Relaxed structures: Rb2PbSe2O8

In Rb2PbSe2O8, every Rb atom was replaced by Na, K or Cs. Each began in the structure of Rb2PbSe2O8, and the atoms and the lattice relaxed within its symmetry.

Rb2PbSe2O8 (R-3m), relaxed in LDA (CP2K):
{"group": "R-3m", "cell": {"a": 5.664, "c": 21.587}, "sites": [["O", "6c", 0, 0, 0.3217], ["O", "18h", 0.0128, 0.5064, 0.2424], ["Pb", "3a", 0, 0, 0], ["Rb", "6c", 0, 0, 0.1988], ["Se", "6c", 0, 0, 0.398]]}

Na2PbSe2O8 (R-3m), relaxed in PBEsol (our DFT code):
{"group": "R-3m", "cell": {"a": 5.58, "c": 19.821}, "sites": [["Na", "6c", 0, 0, 0.1994], ["O", "6c", 0, 0, 0.3216], ["O", "18h", 0.0094, 0.5047, 0.2338], ["Pb", "3a", 0, 0, 0], ["Se", "6c", 0, 0, 0.4049]]}

Na2PbSe2O8 (R-3m), relaxed in LDA (CP2K):
{"group": "R-3m", "cell": {"a": 5.485, "c": 19.52}, "sites": [["Na", "6c", 0, 0, 0.1999], ["O", "6c", 0, 0, 0.3207], ["O", "18h", 0.0029, 0.5014, 0.2327], ["Pb", "3a", 0, 0, 0], ["Se", "6c", 0, 0, 0.4055]]}

Cs2PbSe2O8 (R-3m), relaxed in LDA (CP2K):
{"group": "R-3m", "cell": {"a": 5.762, "c": 22.846}, "sites": [["Cs", "6c", 0, 0, 0.1993], ["O", "6c", 0, 0, 0.3207], ["O", "18h", 0.018, 0.509, 0.2488], ["Pb", "3a", 0, 0, 0], ["Se", "6c", 0, 0, 0.3926]]}

Cs2PbSe2O8 (R-3m), held on the lattice of Rb2PbSe2O8, relaxed in r2SCAN (our DFT code):
{"group": "R-3m", "cell": {"a": 5.783, "c": 21.987}, "sites": [["Cs", "6c", 0, 0, 0.1961], ["O", "6c", 0, 0, 0.3205], ["O", "18h", 0.0234, 0.5117, 0.2467], ["Pb", "3a", 0, 0, 0], ["Se", "6c", 0, 0, 0.3945]]}

Cs2PbSe2O8 (R-3m), held on the lattice of Rb2PbSe2O8, relaxed in PBEsol (our DFT code):
{"group": "R-3m", "cell": {"a": 5.767, "c": 21.942}, "sites": [["Cs", "6c", 0, 0, 0.1964], ["O", "6c", 0, 0, 0.32], ["O", "18h", 0.0204, 0.5102, 0.2463], ["Pb", "3a", 0, 0, 0], ["Se", "6c", 0, 0, 0.3945]]}

Cs2PbSe2O8 (R-3m), held on the lattice of Rb2PbSe2O8, relaxed in LDA (CP2K):
{"group": "R-3m", "cell": {"a": 5.664, "c": 21.588}, "sites": [["Cs", "6c", 0, 0, 0.1963], ["O", "6c", 0, 0, 0.319], ["O", "18h", 0.0144, 0.5072, 0.2455], ["Pb", "3a", 0, 0, 0], ["Se", "6c", 0, 0, 0.3948]]}
